Relaxed structures from a DFT study of the aqueous equilibrium [MnO2(OH)2] ⇌ [MnO3(OH)]⁻ + H⁺

They can include metastable forms and fragments. Learned potentials proposed many of the starting structures.

A dissolved species (2 H, 1 Mn and 4 O atoms, doublet), relaxed in B3LYP-D4 in a continuum of water:
7
pbc="F F F"
Mn 0.577 -0.032 0.211
O 1.775 0.542 -0.613
O 0.91 -0.696 1.587
O -0.582 1.259 0.409
O -0.318 -1.206 -0.721
H -1.493 0.929 0.543
H -0.869 -0.796 -1.417

A dissolved species (4 H, 1 Mn and 5 O atoms, doublet), relaxed in B3LYP-D4 in a continuum of water:
10
pbc="F F F"
Mn 0.109 -0.024 -0.084
O 1.508 -0.359 0.613
O -1.227 0.28 0.774
O -0.126 0.046 -1.683
O 0.659 1.955 -0.099
O -0.276 -2.042 -0.137
H -0.057 2.518 -0.445
H 0.841 2.288 0.798
H -1.164 -2.226 -0.491
H -0.266 -2.437 0.754

A dissolved species (4 H, 1 Mn and 5 O atoms, doublet), relaxed in B3LYP-D4 in a continuum of water:
10
pbc="F F F"
Mn -0.118 0.196 0.469
O -1.079 -0.691 1.347
O -0.647 1.507 -0.215
O 0.848 0.838 1.825
O 1.255 -0.597 -0.316
O -1.144 -0.896 -1.287
H 1.559 1.417 1.491
H 2.072 -0.527 0.21
H -2.05 -0.564 -1.4
H -0.696 -0.683 -2.123

A dissolved species (4 H, 1 Mn and 5 O atoms, doublet), relaxed in B3LYP-D4 in a continuum of water:
10
pbc="F F F"
Mn 0.053 -0.055 0.005
O -0.74 0.07 -1.399
O -0.233 0.916 1.24
O 1.494 1.228 -0.71
O 1.148 -1.245 0.038
O -1.346 -1.35 0.772
H 1.122 2.103 -0.921
H 2.186 1.395 -0.045
H -1.459 -2.125 0.194
H -2.226 -0.936 0.826

A dissolved species with 12 outer waters (26 H, 1 Mn and 16 O atoms, doublet), relaxed in B3LYP-D4 in a continuum of water:
43
pbc="F F F"
Mn 1.847 -0.143 -1.428
O 1.008 -0.525 0.04
O 1.354 1.475 -1.757
O 1.285 -1.095 -2.544
O 3.396 -0.179 -1.171
H 0.714 1.93 -1.07
H 0.962 0.209 0.789
O -0.232 2.63 -0.147
H -1.099 2.211 -0.333
H 0.065 2.247 0.712
O 3.193 1.307 3.096
H 3.647 0.468 2.823
H 3.16 1.276 4.064
O -1.395 -0.997 -4.599
H -2.158 -0.905 -5.189
H -1.312 -0.119 -4.143
O -1.265 0.223 3.355
H -1.979 0.688 2.85
H -1.405 -0.721 3.182
O 0.794 1.156 1.901
H 1.65 1.236 2.404
H 0.102 0.787 2.514
O 2.27 -2.592 1.432
H 1.747 -1.931 0.926
H 1.702 -2.844 2.176
O -1.684 -2.861 -2.628
H -2.529 -3.318 -2.755
H -1.625 -2.212 -3.375
O -2.52 1.098 -0.806
H -2.268 0.138 -0.664
H -3.426 1.097 -1.15
O -3.067 1.667 1.908
H -4 1.446 2.051
H -2.907 1.49 0.953
O -1.643 -1.368 -0.327
H -0.697 -1.148 -0.192
H -1.664 -1.921 -1.147
O 4.361 -0.978 2.186
H 3.635 -1.611 1.961
H 4.916 -1.444 2.829
O -1.118 1.381 -3.288
H -1.624 1.315 -2.449
H -0.19 1.435 -2.991

A dissolved species with 12 outer waters (26 H, 1 Mn and 16 O atoms, doublet), relaxed in B3LYP-D4 in a continuum of water:
43
pbc="F F F"
Mn 0.904 -0.791 -1.996
O 0.13 -0.583 -0.481
O 1.429 0.798 -2.339
O -0.157 -1.256 -3.074
O 2.153 -1.736 -1.805
H 1.38 1.476 -1.527
H 0.393 -1.249 0.304
O -2.82 0.322 2.449
H -3.185 1.133 2.834
H -2.681 0.53 1.49
O 1.639 1.491 2.033
H 2.299 0.744 1.989
H 2.039 2.158 2.611
O -2.23 0.825 -0.159
H -1.417 0.297 -0.322
H -2.873 0.566 -0.867
O -0.239 -0.23 3.249
H 0.327 0.49 2.891
H -1.163 0.008 2.994
O -2.057 0.586 -4.167
H -1.692 1.484 -4.129
H -1.343 0.014 -3.823
O -1.265 3.339 -0.527
H -1.693 2.449 -0.429
H -1.525 3.651 -1.407
O -0.271 -4.497 1.443
H -1.241 -4.507 1.397
H -0.062 -5.002 2.246
O 3.229 -0.684 1.864
H 3.711 -0.629 1.006
H 2.49 -1.307 1.704
O -3.952 0.272 -2.197
H -4.253 -0.649 -2.239
H -3.323 0.371 -2.953
O 1.32 2.499 -0.5
H 0.393 2.856 -0.512
H 1.444 2.122 0.408
O 4.484 -0.524 -0.612
H 3.752 -0.925 -1.118
H 4.509 0.399 -0.91
O 0.744 -1.977 1.48
H 0.358 -2.89 1.499
H 0.311 -1.443 2.205

A dissolved species with 12 outer waters (26 H, 1 Mn and 16 O atoms, doublet), relaxed in B3LYP-D4 in a continuum of water:
43
pbc="F F F"
Mn 1.864 0.128 -0.114
O 0.431 -0.691 0.461
O 1.363 1.759 -0.32
O 2.224 -0.492 -1.51
O 2.963 0.098 1.005
H 0.583 1.92 -1.035
H -0.203 -0.116 1.072
O -0.44 2.146 -1.998
H -0.878 1.259 -2.042
H -1.122 2.735 -1.573
O -3.184 1.013 0.107
H -2.782 0.445 -0.595
H -4.081 0.675 0.252
O 0.269 -3.295 -0.892
H 1.223 -3.487 -1.064
H 0.277 -2.462 -0.383
O 2.96 -3.757 -1.273
H 3.165 -4.687 -1.452
H 3.31 -3.586 -0.362
O 1.387 -2.494 2.452
H 0.791 -3.258 2.482
H 0.996 -1.9 1.778
O -2.405 3.541 -0.77
H -2.06 4.07 -0.019
H -2.793 2.73 -0.373
O 3.781 -3.159 1.267
H 4.166 -3.911 1.742
H 2.936 -2.959 1.74
O -1.224 -2.623 -3.065
H -1.982 -3.225 -3.107
H -0.665 -2.959 -2.317
O -1.553 -0.313 -1.636
H -1.568 -1.097 -2.239
H -0.88 -0.542 -0.965
O 0.336 2.908 2.048
H 0.792 2.634 1.226
H -0.196 3.696 1.8
O -1.142 0.634 1.925
H -0.697 1.514 2.043
H -1.933 0.804 1.36
O -1.294 5.066 1.318
H -0.84 5.867 1.009
H -1.895 5.372 2.016

A dissolved species with 12 outer waters (26 H, 1 Mn and 16 O atoms, doublet), relaxed in B3LYP-D4 in a continuum of water:
43
pbc="F F F"
Mn 1.96 0.781 -1.214
O 0.806 -0.217 -0.411
O 1.195 2.313 -1.315
O 2.162 0.179 -2.659
O 3.231 0.917 -0.304
H 0.123 2.309 -1.376
H 0.59 0.029 0.571
O -2.395 -0.385 1.441
H -2.206 -0.865 0.592
H -3.04 -0.92 1.925
O -1.279 2.417 -1.462
H -1.659 1.638 -1.944
H -1.661 2.391 -0.541
O 1.519 -3.709 0.051
H 1.71 -3.028 0.736
H 1.617 -3.265 -0.821
O -1.144 -4.167 -0.281
H -0.179 -4.06 -0.066
H -1.567 -4.403 0.559
O 1.875 4.024 0.758
H 1.683 3.473 -0.035
H 1.611 4.923 0.508
O -2.242 2.375 1.06
H -1.454 2.597 1.605
H -2.397 1.42 1.232
O -2.347 0.272 -2.777
H -2.124 -0.494 -2.195
H -1.888 0.096 -3.612
O 0.219 0.153 2.034
H 0.253 1.114 2.274
H -0.74 -0.082 1.996
O 2.072 -1.955 2.158
H 1.458 -1.19 2.203
H 2.952 -1.56 2.064
O 1.515 -2.733 -2.581
H 0.566 -2.733 -2.781
H 1.781 -1.803 -2.689
O -1.569 -1.537 -0.885
H -0.659 -1.176 -0.815
H -1.477 -2.51 -0.721
O 0.142 2.828 2.465
H 0.79 3.325 1.9
H 0.198 3.215 3.352

A dissolved species with 12 outer waters (26 H, 1 Mn and 16 O atoms, doublet), relaxed in B3LYP-D4 in a continuum of water:
43
pbc="F F F"
Mn 2.3 -0.344 -0.335
O 0.874 -0.886 0.478
O 1.965 1.329 -0.589
O 2.379 -1.099 -1.711
O 3.541 -0.468 0.618
H 0.987 1.627 -0.438
H 0.421 -0.227 1.162
O -1.372 -1.572 3.433
H -2.28 -1.804 3.183
H -0.797 -2.237 2.973
O 2.776 3.122 1.496
H 2.05 3.757 1.287
H 2.701 2.459 0.781
O 0.398 -3.187 2.089
H 0.757 -2.458 1.545
H -0.074 -3.751 1.432
O -1.951 1.769 -2.241
H -1.51 1 -2.695
H -2.856 1.475 -2.061
O -0.611 -0.307 -3.319
H -0.75 -0.994 -2.631
H -0.959 -0.69 -4.155
O -0.986 -4.515 0.066
H -1.036 -3.685 -0.466
H -0.434 -5.116 -0.456
O -1.074 -2.001 -1.125
H -1.921 -1.646 -0.814
H -0.399 -1.581 -0.542
O -0.333 0.568 2.134
H -0.793 -0.132 2.667
H 0.347 0.993 2.727
O -0.395 2.197 -0.109
H -0.666 1.651 0.66
H -1.038 2.022 -0.852
O 0.564 4.642 0.751
H 0.026 4.972 1.486
H 0.098 3.832 0.436
O 1.657 1.701 3.542
H 1.392 2.326 4.234
H 2.1 2.254 2.845
O -1.546 -1.31 -5.746
H -2.479 -1.576 -5.723
H -1.072 -2.112 -6.017

A dissolved species with 12 outer waters (26 H, 1 Mn and 16 O atoms, doublet), relaxed in B3LYP-D4 in a continuum of water:
43
pbc="F F F"
Mn 1.69 -2.377 -2.182
O 1.209 -2.226 -0.538
O 2.25 -0.802 -2.57
O 0.407 -2.727 -3.034
O 2.903 -3.371 -2.299
H 1.704 -0.031 -2.131
H 1.797 -1.619 0.095
O 0.934 1.125 -1.572
H -0.023 1.044 -1.854
H 0.907 1.098 -0.583
O -2.436 2.412 0.012
H -1.69 3.033 0.206
H -3.248 2.938 0.066
O -2.206 -1.715 -2.118
H -1.415 -2.063 -2.569
H -2.038 -1.927 -1.171
O 1.278 3.862 -1.771
H 1.212 2.878 -1.824
H 0.81 4.19 -2.554
O 0.772 1.302 1.186
H 0.574 2.262 1.118
H -0.093 0.89 1.419
O -1.769 0.301 1.583
H -2.171 0.332 2.465
H -2.168 1.047 1.07
O -1.346 -2.181 0.508
H -0.438 -2.166 0.131
H -1.498 -1.273 0.865
O 2.5 -0.831 1.097
H 2.324 -1.315 1.948
H 1.991 0.009 1.168
O 1.935 -2.261 3.325
H 1.024 -2.633 3.206
H 1.891 -1.739 4.14
O -1.639 0.993 -2.261
H -2.038 1.458 -1.493
H -1.909 0.046 -2.184
O -0.157 3.846 0.543
H 0.345 4.002 -0.298
H -0.137 4.683 1.032
O -0.576 -3.284 2.925
H -0.903 -2.961 2.049
H -0.561 -4.25 2.849

A dissolved species (1 H, 1 Mn and 4 O atoms, charge -1, doublet), relaxed in B3LYP-D4 in a continuum of water:
6
pbc="F F F"
Mn 0.003 -0.306 0.353
O 1.127 -0.121 1.471
O -0.428 -1.806 0.021
O -1.304 0.588 0.716
O 0.588 0.451 -1.153
H 0.014 1.194 -1.407

A dissolved species (1 H, 1 Mn and 4 O atoms, charge -1, doublet), relaxed in B3LYP-D4 in a continuum of water:
6
pbc="F F F"
Mn 0.288 0.321 -0.1
O 0.212 0.349 -1.695
O -1.085 -0.632 0.524
O 1.64 -0.264 0.516
O -0.038 1.785 0.52
H -1.017 -1.56 0.235

A dissolved species with 12 outer waters (25 H, 1 Mn and 16 O atoms, charge -1, doublet), relaxed in B3LYP-D4 in a continuum of water:
42
pbc="F F F"
Mn 1.031 0.008 -0.54
O 0.915 -0.009 1.037
O 1.459 -1.34 -1.25
O -0.366 0.588 -1.207
O 2.187 1.29 -0.989
H 1.748 1.938 -1.605
O -0.213 2.953 2.35
H -0.571 3.812 2.622
H -0.879 2.578 1.723
O -1.966 1.639 0.69
H -1.428 1.298 -0.069
H -2.745 2.062 0.298
O -1.942 -1.224 -2.505
H -2.858 -0.95 -2.345
H -1.392 -0.541 -2.049
O 0.606 2.825 -2.591
H -0.054 2.185 -2.252
H 0.381 3.666 -2.162
O 3.124 -1.074 -4.324
H 3.773 -1.19 -5.033
H 3.618 -0.61 -3.606
O -1.875 -4.873 3.112
H -1.536 -4.134 2.545
H -2.832 -4.875 2.965
O 4.401 0.217 -2.221
H 3.645 0.646 -1.753
H 4.964 0.95 -2.511
O -2.179 -0.524 2.364
H -2.202 0.239 1.734
H -3.099 -0.668 2.631
O 2.364 3.092 1.231
H 2.349 2.455 0.489
H 1.459 3.046 1.61
O -1.262 -3.47 -1.083
H -1.969 -4.123 -1.19
H -1.553 -2.685 -1.612
O -0.472 0.813 4.199
H -1.08 0.271 3.654
H -0.323 1.607 3.643
O -0.861 -2.849 1.582
H -1.029 -3.027 0.627
H -1.338 -2.014 1.789

A dissolved species with 12 outer waters (25 H, 1 Mn and 16 O atoms, charge -1, doublet), relaxed in B3LYP-D4 in a continuum of water:
42
pbc="F F F"
Mn -0.695 -1.563 0.76
O 0.442 -1.937 1.809
O -1.557 -2.799 0.199
O -1.694 -0.439 1.389
O 0.051 -0.763 -0.605
H -0.211 0.212 -0.709
O 0.564 2.932 1.242
H 0.039 2.501 1.957
H 1.445 2.494 1.274
O -0.394 1.774 -1.004
H -1.334 2.032 -1.18
H -0.104 2.253 -0.18
O -3.012 2.284 -1.536
H -3.372 3.082 -1.121
H -3.42 1.525 -1.039
O -0.483 -5.394 0.584
H -0.976 -5.956 -0.031
H -0.857 -4.499 0.45
O 4.566 -1.879 -1.901
H 4.133 -2.385 -2.604
H 3.877 -1.244 -1.59
O 1.72 1.809 -2.739
H 2.15 2.677 -2.716
H 0.909 1.907 -2.182
O -3.555 -2.169 -1.685
H -3.117 -1.97 -2.526
H -2.829 -2.452 -1.087
O 2.709 -0.061 -0.967
H 1.842 -0.481 -0.772
H 2.481 0.61 -1.657
O -0.984 1.587 3.109
H -1.805 2.062 3.305
H -1.258 0.836 2.534
O -3.949 0.138 -0.164
H -3.907 -0.636 -0.772
H -3.194 -0.017 0.444
O 2.954 1.516 1.241
H 2.943 0.947 0.427
H 3.831 1.928 1.266
O 2.105 -0.157 3.319
H 2.448 0.446 2.623
H 1.502 -0.754 2.836

A dissolved species with 12 outer waters (25 H, 1 Mn and 16 O atoms, charge -1, doublet), relaxed in B3LYP-D4 in a continuum of water:
42
pbc="F F F"
Mn 0.557 -0.676 2.168
O 1.404 -0.918 3.499
O 0.121 -2.001 1.378
O -0.764 0.222 2.498
O 1.518 0.307 1.081
H 1.123 1.215 0.869
O 2.369 4.539 -0.48
H 1.853 5.248 -0.89
H 1.694 3.899 -0.149
O -0.121 -0.29 -2.525
H -0.075 -0.433 -3.482
H 0.778 -0.523 -2.161
O -2.729 0.32 0.478
H -2.52 -0.513 0.002
H -2.092 0.321 1.224
O 2.186 -0.945 -1.31
H 2.021 -0.486 -0.456
H 2.078 -1.9 -1.089
O -0.596 -4.326 -1.842
H -1.066 -3.504 -1.563
H -0.52 -4.256 -2.806
O 2.56 -3.541 3.588
H 2.176 -2.641 3.585
H 3.142 -3.553 4.363
O -1.327 1.869 -1.317
H -0.875 1.154 -1.827
H -1.903 1.376 -0.679
O 1.708 -3.565 -0.457
H 1.279 -3.199 0.339
H 0.953 -3.898 -0.996
O 0.562 2.673 0.455
H -0.133 2.445 -0.218
H 0.064 2.933 1.267
O -2.735 3.611 -2.915
H -2.252 2.958 -2.354
H -3.46 3.105 -3.311
O -1.601 -1.926 -0.855
H -1.124 -1.355 -1.505
H -0.996 -1.961 -0.083
O -0.76 2.964 2.85
H -1.678 3.269 2.789
H -0.818 1.981 2.836

A dissolved species with 12 outer waters (25 H, 1 Mn and 16 O atoms, charge -1, doublet), relaxed in B3LYP-D4 in a continuum of water:
42
pbc="F F F"
Mn -0.072 0.866 -1.01
O 1.472 1.115 -1.258
O -0.376 -0.768 -1.009
O -0.694 1.522 0.29
O -0.961 1.461 -2.408
H -1.351 0.744 -3.002
O -1.188 -1.562 1.561
H -0.904 -1.32 0.652
H -1.006 -2.512 1.629
O 0.972 -1.319 5.507
H 0.822 -0.895 4.618
H 1.323 -2.2 5.309
O 0.238 -1.92 -3.498
H 0.103 -1.589 -2.583
H 0.098 -2.877 -3.441
O -2.031 -0.393 -3.992
H -2.604 -0.791 -3.303
H -1.259 -1.004 -4.021
O 2.867 -0.207 1.606
H 2.604 -0.912 0.963
H 3.609 -0.583 2.102
O -3.054 -1.255 -1.546
H -2.109 -1.175 -1.28
H -3.348 -2.12 -1.224
O 0.557 -0.085 3.14
H -0.074 -0.613 2.597
H 1.395 -0.095 2.62
O 1.621 4.555 -1.373
H 1.224 4.201 -2.204
H 1.881 5.461 -1.591
O 1.967 -2.076 -0.203
H 1.122 -1.663 -0.493
H 1.7 -2.898 0.236
O 2.771 0.187 6.958
H 3.404 0.549 6.321
H 2.148 -0.352 6.413
O 0.49 3.43 -3.651
H -0.075 2.72 -3.261
H -0.13 4.024 -4.099
O -4.177 1.091 -0.547
H -5.138 1.026 -0.644
H -3.834 0.232 -0.883

A dissolved species with 12 outer waters (25 H, 1 Mn and 16 O atoms, charge -1, doublet), relaxed in B3LYP-D4 in a continuum of water:
42
pbc="F F F"
Mn -0.574 0.05 1.968
O 0.842 0.036 2.776
O -0.699 -1.265 1.057
O -1.798 0.305 2.955
O -0.4 1.452 0.93
H -1.204 1.563 0.315
O 3.056 -0.545 1.078
H 3.797 -0.029 1.474
H 2.316 -0.421 1.71
O 2.366 2.368 3.013
H 1.776 1.586 2.92
H 2.071 2.978 2.319
O 1.428 -2.29 -0.485
H 2.181 -1.84 -0.052
H 0.664 -2.019 0.067
O -4.208 0.656 1.243
H -3.53 0.454 1.913
H -4.51 -0.224 0.909
O -2.48 1.695 -0.633
H -2.309 1.033 -1.344
H -3.172 1.301 -0.046
O -2.496 -2.254 -0.874
H -1.918 -2.006 -0.124
H -2.296 -1.562 -1.548
O 4.787 1.215 2.347
H 3.976 1.724 2.595
H 5.263 1.787 1.726
O -4.973 -1.724 0.112
H -5.195 -2.432 0.735
H -4.088 -1.977 -0.263
O 2.205 -0.566 -4.837
H 3.15 -0.665 -4.652
H 1.782 -0.496 -3.947
O -1.762 -0.174 -2.538
H -0.767 -0.221 -2.546
H -2.036 -0.094 -3.464
O 0.93 -0.365 -2.405
H 1.278 0.379 -1.85
H 1.098 -1.152 -1.831
O 1.923 1.437 -0.588
H 1.102 1.541 -0.055
H 2.424 0.76 -0.08
